Relaxed structures: F-43m BeS(111)A on C2/c Y2SiO5(10-1)

8 cells of BeS(111)A on 1 of Y2SiO5(10-1), with [10-1] along [010]; the film is strained by +4.8% and −2.6% in the plane and −0.3% along its normal. The learned potential PET-MAD placed the film on the substrate, for up to three pairs of terminations. DFT then relaxed up to 6 Å on each side of the interface, with the rest of the substrate held and the rest of the film rigid, and the same atoms of each slab alone.

The interface (64 Be, 80 O, 64 S, 16 Si and 32 Y atoms), relaxed in r2SCAN+rVV10:
256
Lattice="6.704 0 0 0 12.4875 0 0 0 56" pbc="T T F"
O 2.984 3.178 7.198
O 0.395 9.418 7.173
O 1.784 0.654 7.335
O 1.585 6.897 7.338
Y 1.71 4.808 7.898
Y 1.655 11.051 7.892
Si 2.59 1.858 8.048
Si 0.768 8.102 8.037
O 6.327 4.35 8.128
O 3.739 10.589 8.129
Y 5.967 2.315 8.842
Y 4.083 8.552 8.844
O 3.911 1.316 8.885
O 6.143 7.563 8.863
O 1.522 2.506 9.163
O 1.824 8.751 9.163
O 6.327 0.091 9.53
O 3.731 6.327 9.53
Y 5.83 5.545 9.933
Y 4.233 11.784 9.938
O 1.383 5.298 10.11
O 1.971 11.54 10.107
O 5.968 3.351 10.724
O 4.085 9.591 10.726
Si 2.751 5.924 10.77
Si 0.605 12.168 10.767
Y 1.646 3.095 11.301
Y 1.706 9.342 11.3
O 3.372 4.613 11.505
O 6.68 10.858 11.497
O 0.918 0.916 11.737
O 2.44 7.162 11.736
O 5.743 5.852 12.255
O 4.314 12.095 12.257
O 3.344 2.121 12.542
O 0.009 8.365 12.542
Y 5.062 3.652 12.733
Y 4.994 9.896 12.733
O 0.649 3.321 13.213
O 2.703 9.565 13.213
Si 3.963 0.807 13.284
Si 6.093 7.051 13.284
Y 0.849 1.166 13.956
O 5.29 1.431 14.028
Y 2.503 7.409 13.956
O 4.766 7.675 14.028
O 2.914 0.32 14.43
O 0.438 6.564 14.43
O 2.914 5.276 14.63
O 0.438 11.52 14.63
O 5.29 4.165 15.033
O 4.766 10.408 15.033
Y 0.849 4.43 15.105
Y 2.503 10.674 15.105
O 0.649 2.274 15.848
Si 3.963 4.789 15.777
O 2.703 8.518 15.848
Si 6.093 11.032 15.777
Y 5.062 1.943 16.328
Y 4.994 8.187 16.328
O 3.344 3.474 16.519
O 0.009 9.718 16.519
O 4.334 6.005 16.77
O 5.722 12.249 16.77
O 0.982 4.715 17.357
O 2.37 10.959 17.357
O 3.361 1.002 17.608
O 6.695 7.246 17.608
Y 1.642 2.533 17.799
Y 1.71 8.777 17.799
O 6.055 2.202 18.279
O 4.001 8.446 18.279
Si 0.611 5.932 18.35
Si 2.741 12.175 18.35
Y 5.855 0.046 19.022
Y 4.201 6.29 19.022
O 1.414 0.312 19.094
O 1.938 6.556 19.094
O 6.266 5.444 19.497
O 3.79 11.688 19.497
O 3.79 4.157 19.697
O 6.266 10.4 19.697
O 1.414 3.046 20.099
O 1.938 9.289 20.099
Y 5.855 3.311 20.172
Y 4.201 9.555 20.172
Si 2.741 3.669 20.843
Si 0.611 9.913 20.843
O 6.055 1.155 20.914
O 4.001 7.399 20.914
Y 1.642 0.824 21.394
Y 1.71 7.068 21.394
O 3.365 2.35 21.573
O 6.691 8.594 21.572
O 2.381 4.9 21.813
O 0.972 11.144 21.812
O 5.69 3.633 22.444
O 4.367 9.878 22.444
O 0.052 6.13 22.75
O 3.3 12.373 22.757
Y 5.066 1.427 22.879
Y 4.992 7.671 22.878
O 0.684 1.103 23.337
O 2.67 7.345 23.339
Si 6.141 4.799 23.484
Si 3.92 11.042 23.487
Y 2.551 5.144 24.047
Y 0.81 11.388 24.046
O 4.84 5.467 24.252
O 5.223 11.711 24.252
O 0.549 4.193 24.519
O 2.81 10.434 24.523
O 3.135 3.015 24.613
O 0.224 9.258 24.606
O 5.506 1.903 25.17
Y 1.104 2.051 25.231
O 4.559 8.146 25.172
Y 2.254 8.292 25.233
Si 4.187 2.619 25.777
Si 5.88 8.863 25.774
O 0.698 0.032 25.89
O 2.664 6.273 25.892
O 3.423 1.366 26.529
O 6.65 7.612 26.524
Y 4.653 6.149 26.551
Y 5.414 12.392 26.551
O 4.642 3.883 26.669
O 5.43 10.127 26.668
Be 3.231 1.244 28.114
Be 0.14 7.487 28.111
Be 4.881 3.831 28.25
Be 5.197 10.074 28.25
Be 1.692 4.116 28.61
Be 1.682 10.359 28.609
S 1.507 2.128 28.673
S 6.678 5.201 28.673
S 1.865 8.371 28.672
S 3.4 11.444 28.675
S 5.036 1.902 28.848
S 5.042 8.146 28.848
S 3.38 5.124 28.884
S 6.699 11.368 28.882
Be 1.646 2.094 30.831
Be 1.731 8.337 30.831
Be 5.031 2.044 30.907
Be 3.372 5.194 30.944
Be 6.69 5.223 30.864
Be 5.051 8.288 30.907
Be 0.006 11.438 30.942
Be 3.391 11.466 30.865
S 1.699 0.04 31.551
S 5.041 0.016 31.603
S 3.343 3.126 31.584
S 6.698 3.167 31.563
S 1.68 6.284 31.551
S 5.04 6.26 31.603
S 0.035 9.37 31.584
S 3.383 9.409 31.563
Be 1.689 0.052 33.679
Be 5.041 0.052 33.679
Be 0.013 3.174 33.679
Be 3.365 3.174 33.679
Be 1.689 6.296 33.679
Be 5.041 6.296 33.679
Be 0.013 9.418 33.679
Be 3.365 9.418 33.679
S 0.013 1.116 34.374
S 3.365 1.116 34.374
S 1.689 4.237 34.374
S 5.041 4.237 34.374
S 0.013 7.359 34.374
S 3.365 7.359 34.374
S 1.689 10.481 34.374
S 5.041 10.481 34.374
Be 0.013 1.093 36.48
Be 3.365 1.093 36.48
Be 1.689 4.214 36.48
Be 5.041 4.214 36.48
Be 0.013 7.336 36.48
Be 3.365 7.336 36.48
Be 1.689 10.458 36.48
Be 5.041 10.458 36.48
S 1.689 2.156 37.175
S 5.041 2.156 37.175
S 0.013 5.278 37.175
S 3.365 5.278 37.175
S 1.689 8.4 37.175
S 5.041 8.4 37.175
S 0.013 11.522 37.175
S 3.365 11.522 37.175
Be 1.689 2.133 39.28
Be 5.041 2.133 39.28
Be 0.013 5.255 39.28
Be 3.365 5.255 39.28
Be 1.689 8.377 39.28
Be 5.041 8.377 39.28
Be 0.013 11.499 39.28
Be 3.365 11.499 39.28
S 1.689 0.075 39.975
S 5.041 0.075 39.975
S 0.013 3.197 39.975
S 3.365 3.197 39.975
S 1.689 6.319 39.975
S 5.041 6.319 39.975
S 0.013 9.441 39.975
S 3.365 9.441 39.975
Be 1.689 0.052 42.081
Be 5.041 0.052 42.081
Be 0.013 3.174 42.081
Be 3.365 3.174 42.081
Be 1.689 6.296 42.081
Be 5.041 6.296 42.081
Be 0.013 9.418 42.081
Be 3.365 9.418 42.081
S 0.013 1.116 42.776
S 3.365 1.116 42.776
S 1.689 4.237 42.776
S 5.041 4.237 42.776
S 0.013 7.359 42.776
S 3.365 7.359 42.776
S 1.689 10.481 42.776
S 5.041 10.481 42.776
Be 0.011 1.15 44.869
Be 3.363 1.152 44.862
Be 1.677 4.266 44.871
Be 5.049 4.267 44.87
Be 0.011 7.396 44.862
Be 3.363 7.393 44.869
Be 1.697 10.51 44.87
Be 5.029 10.51 44.871
S 1.682 2.225 45.528
S 5.045 2.226 45.529
S 0.011 5.356 45.536
S 1.692 8.47 45.529
S 5.034 8.469 45.528
S 3.363 11.6 45.536
S 3.363 5.33 45.623
S 0.011 11.574 45.623
Be 1.572 2.341 47.604
Be 5.154 2.341 47.604
Be 0.009 5.284 47.627
Be 1.802 8.585 47.604
Be 4.924 8.585 47.604
Be 3.361 11.528 47.627
Be 3.361 5.369 47.732
Be 0.009 11.613 47.732
S 1.703 0.246 48.399
S 5.017 0.245 48.397
S 3.362 3.205 48.419
S 0.01 3.364 48.419
S 1.665 6.489 48.397
S 5.055 6.489 48.399
S 0.01 9.449 48.419
S 3.362 9.608 48.419
Be 3.36 1.242 48.853
Be 0.009 7.486 48.853

The strained slab of F-43m BeS(111)A alone (64 Be and 64 S atoms), relaxed in r2SCAN+rVV10:
128
Lattice="6.704 0 0 0 12.4875 0 0 0 33.6" pbc="T T F"
Be 3.368 1.092 6.679
Be 1.778 4.024 6.689
Be 4.958 4.024 6.689
Be 0.016 7.336 6.679
Be 1.606 10.268 6.689
Be 5.13 10.268 6.689
S 1.623 2.029 6.783
S 5.113 2.029 6.783
S 0.016 5.167 6.8
S 3.368 5.192 6.774
S 1.76 8.273 6.783
S 4.975 8.273 6.783
S 0.016 11.436 6.773
S 3.368 11.41 6.8
Be 1.685 2.079 8.889
Be 5.05 2.079 8.889
Be 3.367 5.204 8.887
Be 1.698 8.323 8.888
Be 5.037 8.323 8.888
Be 0.015 11.448 8.887
Be 0.015 5.202 8.974
Be 3.367 11.446 8.973
S 1.686 0.031 9.609
S 5.048 0.032 9.609
S 3.367 3.148 9.622
S 0.015 3.154 9.615
S 1.696 6.276 9.609
S 5.038 6.276 9.609
S 0.015 9.392 9.622
S 3.367 9.397 9.615
Be 1.69 0.064 11.714
Be 5.042 0.064 11.714
Be 0.014 3.186 11.714
Be 3.366 3.186 11.714
Be 1.69 6.308 11.714
Be 5.042 6.308 11.714
Be 0.014 9.43 11.714
Be 3.366 9.43 11.714
S 0.014 1.128 12.409
S 3.366 1.128 12.409
S 1.69 4.25 12.409
S 5.042 4.25 12.409
S 0.014 7.371 12.409
S 3.366 7.371 12.409
S 1.69 10.493 12.409
S 5.042 10.493 12.409
Be 0.014 1.105 14.515
Be 3.366 1.105 14.515
Be 1.69 4.226 14.515
Be 5.042 4.226 14.515
Be 0.014 7.348 14.515
Be 3.366 7.348 14.515
Be 1.69 10.47 14.515
Be 5.042 10.47 14.515
S 1.69 2.168 15.21
S 5.042 2.168 15.21
S 0.014 5.29 15.21
S 3.366 5.29 15.21
S 1.69 8.412 15.21
S 5.042 8.412 15.21
S 0.014 11.534 15.21
S 3.366 11.534 15.21
Be 1.69 2.145 17.315
Be 5.042 2.145 17.315
Be 0.014 5.267 17.315
Be 3.366 5.267 17.315
Be 1.69 8.389 17.315
Be 5.042 8.389 17.315
Be 0.014 11.511 17.315
Be 3.366 11.511 17.315
S 1.69 0.087 18.01
S 5.042 0.087 18.01
S 0.014 3.209 18.01
S 3.366 3.209 18.01
S 1.69 6.331 18.01
S 5.042 6.331 18.01
S 0.014 9.453 18.01
S 3.366 9.453 18.01
Be 1.69 0.064 20.116
Be 5.042 0.064 20.116
Be 0.014 3.186 20.116
Be 3.366 3.186 20.116
Be 1.69 6.308 20.116
Be 5.042 6.308 20.116
Be 0.014 9.43 20.116
Be 3.366 9.43 20.116
S 0.014 1.128 20.811
S 3.366 1.128 20.811
S 1.69 4.25 20.811
S 5.042 4.25 20.811
S 0.014 7.371 20.811
S 3.366 7.371 20.811
S 1.69 10.493 20.811
S 5.042 10.493 20.811
Be 0.012 1.162 22.904
Be 3.364 1.164 22.897
Be 1.678 4.278 22.906
Be 5.051 4.279 22.905
Be 0.012 7.408 22.897
Be 3.364 7.405 22.904
Be 1.699 10.522 22.905
Be 5.03 10.522 22.906
S 1.683 2.237 23.564
S 5.046 2.238 23.564
S 0.012 5.368 23.571
S 1.694 8.482 23.564
S 5.035 8.481 23.564
S 3.364 11.612 23.571
S 3.364 5.342 23.659
S 0.012 11.586 23.659
Be 1.573 2.353 25.64
Be 5.155 2.353 25.64
Be 1.803 8.597 25.64
Be 4.925 8.597 25.64
Be 0.011 5.296 25.662
Be 3.363 11.54 25.662
Be 3.362 5.381 25.767
Be 0.01 11.624 25.767
S 1.704 0.258 26.434
S 5.019 0.257 26.432
S 1.667 6.501 26.432
S 5.056 6.501 26.434
S 3.363 3.217 26.454
S 0.012 3.376 26.454
S 0.011 9.461 26.454
S 3.364 9.62 26.454
Be 3.362 1.254 26.888
Be 0.01 7.498 26.888

The interface (64 Be, 80 O, 64 S, 16 Si and 32 Y atoms), relaxed in r2SCAN+rVV10:
256
Lattice="6.704 0 0 0 12.4875 0 0 0 56" pbc="T T F"
O 3.948 6.205 6.962
O 6.107 12.444 6.964
O 1.373 5.324 7.401
O 1.976 11.562 7.398
Y 5.903 5.537 7.549
Y 4.15 11.778 7.545
Si 2.784 5.902 8.03
Si 0.568 12.144 8.031
O 6 3.556 8.155
O 4.055 9.799 8.156
Y 1.461 3.179 8.662
Y 1.892 9.421 8.663
O 0.897 0.965 8.97
O 3.217 4.616 8.97
O 2.464 7.208 8.973
O 0.14 10.86 8.977
O 5.678 5.846 9.688
O 4.377 12.091 9.684
O 3.307 2.072 9.803
O 0.044 8.314 9.804
Y 4.96 3.655 10.082
Y 5.098 9.901 10.082
Si 3.933 0.823 10.635
O 0.611 3.321 10.593
Si 6.122 7.066 10.639
O 2.741 9.565 10.593
Y 0.798 1.146 11.26
Y 2.554 7.391 11.261
O 5.234 1.468 11.394
O 4.821 7.712 11.397
O 2.868 0.327 11.754
O 0.482 6.572 11.76
O 2.921 5.271 11.996
O 0.429 11.515 11.995
O 5.29 4.165 12.399
O 4.766 10.408 12.399
Y 0.849 4.43 12.471
Y 2.503 10.674 12.471
Si 3.963 4.789 13.143
Si 6.093 11.032 13.143
O 0.649 2.274 13.214
O 2.703 8.518 13.214
Y 5.062 1.943 13.694
Y 4.994 8.187 13.694
O 3.344 3.474 13.885
O 0.009 9.718 13.885
O 4.334 6.005 14.136
O 5.722 12.249 14.136
O 0.982 4.715 14.723
O 2.37 10.959 14.723
O 3.361 1.002 14.974
O 6.695 7.246 14.974
Y 1.642 2.533 15.165
Y 1.71 8.777 15.165
O 6.055 2.202 15.645
O 4.001 8.446 15.645
Si 0.611 5.932 15.716
Si 2.741 12.175 15.716
Y 5.855 0.046 16.388
Y 4.201 6.29 16.388
O 1.414 0.312 16.46
O 1.938 6.556 16.46
O 6.266 5.444 16.862
O 3.79 11.688 16.862
O 3.79 4.157 17.062
O 6.266 10.4 17.062
O 1.414 3.046 17.465
Y 5.855 3.311 17.537
O 1.938 9.289 17.465
Y 4.201 9.555 17.537
Si 2.741 3.669 18.209
Si 0.611 9.913 18.209
O 6.055 1.155 18.28
O 4.001 7.399 18.28
Y 1.642 0.824 18.76
Y 1.71 7.068 18.76
O 3.361 2.355 18.951
O 6.695 8.599 18.951
O 2.37 4.886 19.202
O 0.982 11.13 19.202
O 5.722 3.596 19.789
O 4.334 9.84 19.789
O 0.009 6.127 20.04
O 3.344 12.37 20.04
Y 5.062 1.414 20.231
Y 4.994 7.658 20.231
O 0.649 1.083 20.711
O 2.703 7.327 20.711
Si 6.093 4.812 20.782
Si 3.963 11.056 20.782
Y 2.527 5.172 21.435
Y 0.825 11.415 21.435
O 4.797 5.418 21.585
O 5.259 11.662 21.584
O 2.956 2.998 21.926
O 0.479 4.281 21.88
O 0.396 9.243 21.927
O 2.873 10.525 21.881
O 5.33 1.866 22.51
O 4.725 8.112 22.51
Y 0.889 2.168 22.607
Y 2.463 8.412 22.607
Si 3.953 2.485 23.089
Si 6.103 8.728 23.089
O 0.599 0.053 23.314
O 2.751 6.297 23.314
O 3.181 1.244 23.799
O 0.169 7.486 23.798
Y 4.953 5.913 23.97
Y 5.101 12.157 23.968
O 4.291 3.683 24.122
O 5.764 9.927 24.122
O 0.12 4.879 24.957
O 3.229 11.122 24.956
O 0.734 2.369 25.152
O 2.616 8.612 25.152
Y 1.618 0.249 25.256
Y 1.731 6.493 25.256
O 3.673 5.699 25.784
O 6.378 11.945 25.783
Si 0.288 3.67 26.01
Si 3.059 9.915 26.01
Y 3.626 3.622 26.177
Y 6.424 9.869 26.179
S 3.658 1.016 26.824
S 6.393 7.261 26.822
O 5.696 3.576 27.05
O 1.553 4.033 27.037
O 1.794 10.278 27.036
O 4.354 9.821 27.051
Be 5.435 3.803 28.586
Be 1.636 4.032 28.6
Be 4.616 10.047 28.587
Be 1.711 10.276 28.6
Be 3.391 0.846 28.756
Be 6.659 7.09 28.755
Be 6.683 0.739 29.152
Be 3.366 6.982 29.152
S 3.469 4.918 29.265
S 6.581 11.162 29.265
S 1.653 1.883 29.412
S 1.693 8.126 29.411
S 5.069 1.88 29.546
S 0.074 5.054 29.502
S 4.98 8.123 29.545
S 3.271 11.298 29.502
Be 1.661 1.893 31.53
Be 3.387 4.969 31.49
Be 1.684 8.137 31.529
Be 6.663 11.213 31.49
Be 5.043 1.899 31.609
Be 0.028 5.011 31.57
Be 5.006 8.142 31.609
Be 3.317 11.254 31.57
S 3.345 2.955 32.228
S 1.717 6.077 32.216
S 5.032 6.067 32.235
S 0 9.199 32.228
S 1.629 12.32 32.217
S 5.017 12.311 32.235
S 0.012 2.969 32.264
S 3.333 9.212 32.264
Be 3.349 2.986 34.34
Be 6.701 2.986 34.34
Be 1.673 6.108 34.34
Be 5.024 6.108 34.34
Be 3.349 9.23 34.34
Be 6.701 9.23 34.34
Be 1.673 12.352 34.34
Be 5.024 12.352 34.34
S 3.349 0.928 35.035
S 6.701 0.928 35.035
S 1.673 4.05 35.035
S 5.025 4.05 35.035
S 3.349 7.172 35.035
S 6.701 7.172 35.035
S 1.673 10.294 35.035
S 5.025 10.294 35.035
Be 3.349 0.905 37.14
Be 6.701 0.905 37.14
Be 1.673 4.027 37.14
Be 5.024 4.027 37.14
Be 3.349 7.149 37.14
Be 6.701 7.149 37.14
Be 1.673 10.271 37.14
Be 5.024 10.271 37.14
S 1.673 1.969 37.835
S 5.025 1.969 37.835
S 3.349 5.091 37.835
S 6.701 5.091 37.835
S 1.673 8.213 37.835
S 5.025 8.213 37.835
S 3.349 11.334 37.835
S 6.701 11.334 37.835
Be 1.673 1.946 39.941
Be 5.024 1.946 39.941
Be 3.349 5.068 39.941
Be 6.701 5.068 39.941
Be 1.673 8.189 39.941
Be 5.024 8.189 39.941
Be 3.349 11.311 39.941
Be 6.701 11.311 39.941
S 3.349 3.009 40.636
S 6.701 3.009 40.636
S 1.673 6.131 40.636
S 5.025 6.131 40.636
S 3.349 9.253 40.636
S 6.701 9.253 40.636
S 1.673 12.375 40.636
S 5.025 12.375 40.636
Be 3.349 2.986 42.741
Be 6.701 2.986 42.741
Be 1.673 6.108 42.741
Be 5.024 6.108 42.741
Be 3.349 9.23 42.741
Be 6.701 9.23 42.741
Be 1.673 12.352 42.741
Be 5.024 12.352 42.741
S 3.349 0.928 43.436
S 6.701 0.928 43.436
S 1.673 4.05 43.436
S 5.025 4.05 43.436
S 3.349 7.172 43.436
S 6.701 7.172 43.436
S 1.673 10.294 43.436
S 5.025 10.294 43.436
Be 6.698 0.939 45.533
Be 3.347 0.963 45.524
Be 1.688 4.095 45.535
Be 5.005 4.094 45.534
Be 3.346 7.183 45.533
Be 6.699 7.206 45.524
Be 1.653 10.338 45.534
Be 5.04 10.338 45.535
S 1.655 2.046 46.227
S 5.039 2.046 46.23
S 6.698 5.137 46.232
S 3.347 5.162 46.203
S 1.687 8.29 46.23
S 5.007 8.29 46.227
S 3.346 11.38 46.232
S 6.699 11.406 46.203
Be 6.7 5.662 48.232
Be 3.348 11.905 48.232
Be 2.024 1.846 48.255
Be 4.668 1.843 48.258
Be 3.346 5.202 48.311
Be 1.316 8.087 48.258
Be 5.376 8.089 48.255
Be 6.698 11.445 48.311
S 1.65 0.03 49.078
S 5.044 0.028 49.081
S 3.346 3.148 49.068
S 1.692 6.272 49.081
S 5.002 6.273 49.078
S 6.698 9.392 49.068

The strained slab of F-43m BeS(111)A alone (64 Be and 64 S atoms), relaxed in r2SCAN+rVV10:
128
Lattice="6.704 0 0 0 12.4875 0 0 0 35.84" pbc="T T F"
S 1.677 0.569 6.871
S 5.025 6.814 6.872
Be 0.382 0.839 8.366
Be 2.968 0.844 8.368
Be 3.732 7.086 8.368
Be 6.318 7.086 8.368
Be 5.024 3.816 8.94
Be 1.673 10.06 8.94
S 5.024 1.78 9.012
S 1.673 8.024 9.013
Be 1.671 3.939 9.135
Be 5.025 10.184 9.136
S 3.38 4.993 9.279
S 6.667 4.993 9.28
S 0.03 11.237 9.279
S 3.317 11.237 9.281
S 1.671 1.977 9.557
S 5.024 8.222 9.558
Be 5.023 1.864 11.258
Be 1.671 8.106 11.259
Be 3.353 5.023 11.418
Be 6.692 5.023 11.418
Be 0.001 11.267 11.418
Be 3.341 11.267 11.419
Be 1.671 1.927 11.569
Be 5.023 8.171 11.57
S 3.388 2.974 12.116
S 6.656 2.974 12.116
S 1.671 6.099 12.07
S 5.022 6.091 12.124
S 0.038 9.218 12.116
S 3.304 9.218 12.116
S 1.671 12.334 12.125
S 5.023 12.345 12.07
Be 3.345 3.011 14.207
Be 6.697 3.011 14.207
Be 1.669 6.133 14.207
Be 5.021 6.133 14.207
Be 3.345 9.255 14.207
Be 6.697 9.255 14.207
Be 1.669 12.377 14.207
Be 5.021 12.377 14.207
S 3.345 0.953 14.902
S 6.697 0.953 14.902
S 1.669 4.075 14.902
S 5.021 4.075 14.902
S 3.345 7.197 14.902
S 6.697 7.197 14.902
S 1.669 10.319 14.902
S 5.021 10.319 14.902
Be 3.345 0.93 17.008
Be 6.697 0.93 17.008
Be 1.669 4.052 17.008
Be 5.021 4.052 17.008
Be 3.345 7.174 17.008
Be 6.697 7.174 17.008
Be 1.669 10.296 17.008
Be 5.021 10.296 17.008
S 1.669 1.994 17.703
S 5.021 1.994 17.703
S 3.345 5.116 17.703
S 6.697 5.116 17.703
S 1.669 8.238 17.703
S 5.021 8.238 17.703
S 3.345 11.359 17.703
S 6.697 11.359 17.703
Be 1.669 1.971 19.808
Be 5.021 1.971 19.808
Be 3.345 5.093 19.808
Be 6.697 5.093 19.808
Be 1.669 8.214 19.808
Be 5.021 8.214 19.808
Be 3.345 11.336 19.808
Be 6.697 11.336 19.808
S 3.345 3.034 20.503
S 6.697 3.034 20.503
S 1.669 6.156 20.503
S 5.021 6.156 20.503
S 3.345 9.278 20.503
S 6.697 9.278 20.503
S 1.669 12.4 20.503
S 5.021 12.4 20.503
Be 3.345 3.011 22.609
Be 6.697 3.011 22.609
Be 1.669 6.133 22.609
Be 5.021 6.133 22.609
Be 3.345 9.255 22.609
Be 6.697 9.255 22.609
Be 1.669 12.377 22.609
Be 5.021 12.377 22.609
S 3.345 0.953 23.304
S 6.697 0.953 23.304
S 1.669 4.075 23.304
S 5.021 4.075 23.304
S 3.345 7.197 23.304
S 6.697 7.197 23.304
S 1.669 10.319 23.304
S 5.021 10.319 23.304
Be 3.343 0.988 25.391
Be 6.694 0.964 25.401
Be 1.684 4.119 25.402
Be 5.001 4.119 25.402
Be 3.342 7.208 25.401
Be 6.695 7.231 25.391
Be 1.649 10.363 25.402
Be 5.036 10.363 25.402
S 1.651 2.071 26.095
S 5.036 2.071 26.097
S 3.344 5.188 26.07
S 6.694 5.162 26.099
S 1.684 8.315 26.097
S 5.003 8.315 26.095
S 3.343 11.405 26.099
S 6.696 11.431 26.07
Be 2.02 1.871 28.122
Be 4.664 1.868 28.125
Be 6.696 5.687 28.099
Be 1.312 8.112 28.125
Be 5.372 8.114 28.122
Be 3.344 11.93 28.099
Be 3.343 5.227 28.179
Be 6.695 11.47 28.179
S 1.647 0.055 28.945
S 5.04 0.053 28.949
S 3.343 3.173 28.936
S 1.688 6.297 28.949
S 4.999 6.298 28.945
S 6.695 9.417 28.936
